Relaxed structures: Nb2Mo2AlC3

The amount of Cd in Nb2Mo2AlC3 was varied, by putting it in place of one Al atom in cells of 48 and 32 atoms. In each cell the atoms and the lattice relaxed.

Nb2Mo2AlC3 (P63/mmc), relaxed in PBEsol:
{"group": "P6_3/mmc", "cell": {"a": 3.1, "c": 23.542}, "sites": [["Al", "2c", "1/3", "2/3", 0.25], ["C", "2a", 0, 0, 0], ["C", "4f", "1/3", "2/3", 0.6121], ["Mo", "4e", 0, 0, 0.1565], ["Nb", "4f", "1/3", "2/3", 0.0569]]}

Nb2Mo2AlC3 (P63/mmc), relaxed in r2SCAN+SOC:
{"group": "P6_3/mmc", "cell": {"a": 3.12, "c": 23.669}, "sites": [["Al", "2c", "1/3", "2/3", 0.25], ["C", "2a", 0, 0, 0], ["C", "4f", "1/3", "2/3", 0.6122], ["Mo", "4e", 0, 0, 0.1565], ["Nb", "4f", "1/3", "2/3", 0.0571]]}

Nb2Mo2AlC3 (P63/mmc), relaxed in HSE06:
{"group": "P6_3/mmc", "cell": {"a": 3.101, "c": 23.585}, "sites": [["Al", "2c", "1/3", "2/3", 0.25], ["C", "2a", 0, 0, 0], ["C", "4f", "1/3", "2/3", 0.6118], ["Mo", "4e", 0, 0, 0.1557], ["Nb", "4f", "1/3", "2/3", 0.0571]]}

Cd substituting for Al in Nb2Mo2AlC3 (P63/mmc), 16.7% Cd, relaxed in r2SCAN:
{"group": "P-62m", "cell": {"a": 5.411, "c": 23.769}, "sites": [["Al", "2d", "1/3", "2/3", 0.5], ["Al", "3f", 0, 0.6668, 0], ["C", "2e", 0, 0, 0.1373], ["C", "4h", "1/3", "2/3", 0.1371], ["C", "6i", 0, 0.3338, 0.2488], ["C", "6i", 0, 0.6728, 0.3607], ["Cd", "1b", 0, 0, 0.5], ["Mo", "6i", 0, 0.3334, 0.0932], ["Mo", "6i", 0, 0.3483, 0.4044], ["Nb", "2e", 0, 0, 0.3065], ["Nb", "4h", "1/3", "2/3", 0.3053], ["Nb", "6i", 0, 0.6667, 0.192]]}

Cd substituting for Al in Nb2Mo2AlC3 (P63/mmc), 16.7% Cd, relaxed in PBEsol:
{"group": "P-62m", "cell": {"a": 5.374, "c": 23.647}, "sites": [["Al", "2d", "1/3", "2/3", 0.5], ["Al", "3f", 0, 0.6668, 0], ["C", "2e", 0, 0, 0.1374], ["C", "4h", "1/3", "2/3", 0.1372], ["C", "6i", 0, 0.3335, 0.2488], ["C", "6i", 0, 0.6716, 0.3606], ["Cd", "1b", 0, 0, 0.5], ["Mo", "6i", 0, 0.3334, 0.0932], ["Mo", "6i", 0, 0.3452, 0.4044], ["Nb", "2e", 0, 0, 0.306], ["Nb", "4h", "1/3", "2/3", 0.3053], ["Nb", "6i", 0, 0.6666, 0.1922]]}

Cd substituting for Al in Nb2Mo2AlC3 (P63/mmc), 16.7% Cd, relaxed in r2SCAN+SOC:
{"group": "P-62m", "cell": {"a": 5.411, "c": 23.764}, "sites": [["Al", "2d", "1/3", "2/3", 0.5], ["Al", "3f", 0, 0.6668, 0], ["C", "2e", 0, 0, 0.1373], ["C", "4h", "1/3", "2/3", 0.1372], ["C", "6i", 0, 0.3338, 0.2488], ["C", "6i", 0, 0.6728, 0.3607], ["Cd", "1b", 0, 0, 0.5], ["Mo", "6i", 0, 0.3334, 0.0932], ["Mo", "6i", 0, 0.3485, 0.4044], ["Nb", "2e", 0, 0, 0.3065], ["Nb", "4h", "1/3", "2/3", 0.3054], ["Nb", "6i", 0, 0.6667, 0.192]]}

Cd substituting for Al in Nb2Mo2AlC3 (P63/mmc), 16.7% Cd, relaxed in HSE06:
{"group": "P-62m", "cell": {"a": 5.378, "c": 23.681}, "sites": [["Al", "2d", "1/3", "2/3", 0.5], ["Al", "3f", 0, 0.6669, 0], ["C", "2e", 0, 0, 0.1375], ["C", "4h", "1/3", "2/3", 0.1374], ["C", "6i", 0, 0.334, 0.2488], ["C", "6i", 0, 0.6733, 0.3603], ["Cd", "1b", 0, 0, 0.5], ["Mo", "6i", 0, 0.3334, 0.0938], ["Mo", "6i", 0, 0.3497, 0.4037], ["Nb", "2e", 0, 0, 0.3063], ["Nb", "4h", "1/3", "2/3", 0.3052], ["Nb", "6i", 0, 0.6668, 0.1919]]}

Cd substituting for Al in Nb2Mo2AlC3 (P63/mmc), 25% Cd, relaxed in r2SCAN:
{"group": "P-6m2", "cell": {"a": 3.12, "c": 47.82}, "sites": [["Al", "1b", 0, 0, 0.5], ["Al", "2h", "1/3", "2/3", 0.2525], ["C", "2g", 0, 0, 0.1841], ["C", "2g", 0, 0, 0.3207], ["C", "2h", "1/3", "2/3", 0.0728], ["C", "2h", "1/3", "2/3", 0.4318], ["C", "2i", "2/3", "1/3", 0.1286], ["C", "2i", "2/3", "1/3", 0.3762], ["Cd", "1a", 0, 0, 0], ["Mo", "2i", "2/3", "1/3", 0.0513], ["Mo", "2i", "2/3", "1/3", 0.206], ["Mo", "2i", "2/3", "1/3", 0.2988], ["Mo", "2i", "2/3", "1/3", 0.4537], ["Nb", "2g", 0, 0, 0.1003], ["Nb", "2g", 0, 0, 0.4045], ["Nb", "2h", "1/3", "2/3", 0.1568], ["Nb", "2h", "1/3", "2/3", 0.348]]}

Cd substituting for Al in Nb2Mo2AlC3 (P63/mmc), 25% Cd, relaxed in PBEsol:
{"group": "P-6m2", "cell": {"a": 3.1, "c": 47.526}, "sites": [["Al", "1b", 0, 0, 0.5], ["Al", "2h", "1/3", "2/3", 0.2523], ["C", "2g", 0, 0, 0.1839], ["C", "2g", 0, 0, 0.3206], ["C", "2h", "1/3", "2/3", 0.0726], ["C", "2h", "1/3", "2/3", 0.4317], ["C", "2i", "2/3", "1/3", 0.1283], ["C", "2i", "2/3", "1/3", 0.3762], ["Cd", "1a", 0, 0, 0], ["Mo", "2i", "2/3", "1/3", 0.051], ["Mo", "2i", "2/3", "1/3", 0.2059], ["Mo", "2i", "2/3", "1/3", 0.2986], ["Mo", "2i", "2/3", "1/3", 0.4537], ["Nb", "2g", 0, 0, 0.1001], ["Nb", "2g", 0, 0, 0.4044], ["Nb", "2h", "1/3", "2/3", 0.1565], ["Nb", "2h", "1/3", "2/3", 0.3479]]}

Cd substituting for Al in Nb2Mo2AlC3 (P63/mmc), 25% Cd, relaxed in r2SCAN+SOC:
{"group": "P-6m2", "cell": {"a": 3.121, "c": 47.813}, "sites": [["Al", "1b", 0, 0, 0.5], ["Al", "2h", "1/3", "2/3", 0.2524], ["C", "2g", 0, 0, 0.1841], ["C", "2g", 0, 0, 0.3207], ["C", "2h", "1/3", "2/3", 0.0728], ["C", "2h", "1/3", "2/3", 0.4318], ["C", "2i", "2/3", "1/3", 0.1285], ["C", "2i", "2/3", "1/3", 0.3762], ["Cd", "1a", 0, 0, 0], ["Mo", "2i", "2/3", "1/3", 0.0512], ["Mo", "2i", "2/3", "1/3", 0.206], ["Mo", "2i", "2/3", "1/3", 0.2988], ["Mo", "2i", "2/3", "1/3", 0.4537], ["Nb", "2g", 0, 0, 0.1002], ["Nb", "2g", 0, 0, 0.4045], ["Nb", "2h", "1/3", "2/3", 0.1568], ["Nb", "2h", "1/3", "2/3", 0.3479]]}

Cd substituting for Al in Nb2Mo2AlC3 (P63/mmc), 25% Cd, relaxed in HSE06:
{"group": "P-6m2", "cell": {"a": 3.102, "c": 47.627}, "sites": [["Al", "1b", 0, 0, 0.5], ["Al", "2h", "1/3", "2/3", 0.2525], ["C", "2g", 0, 0, 0.184], ["C", "2g", 0, 0, 0.3209], ["C", "2h", "1/3", "2/3", 0.073], ["C", "2h", "1/3", "2/3", 0.4317], ["C", "2i", "2/3", "1/3", 0.1286], ["C", "2i", "2/3", "1/3", 0.3763], ["Cd", "1a", 0, 0, 0], ["Mo", "2i", "2/3", "1/3", 0.0516], ["Mo", "2i", "2/3", "1/3", 0.2057], ["Mo", "2i", "2/3", "1/3", 0.2992], ["Mo", "2i", "2/3", "1/3", 0.4534], ["Nb", "2g", 0, 0, 0.1003], ["Nb", "2g", 0, 0, 0.4045], ["Nb", "2h", "1/3", "2/3", 0.1568], ["Nb", "2h", "1/3", "2/3", 0.348]]}
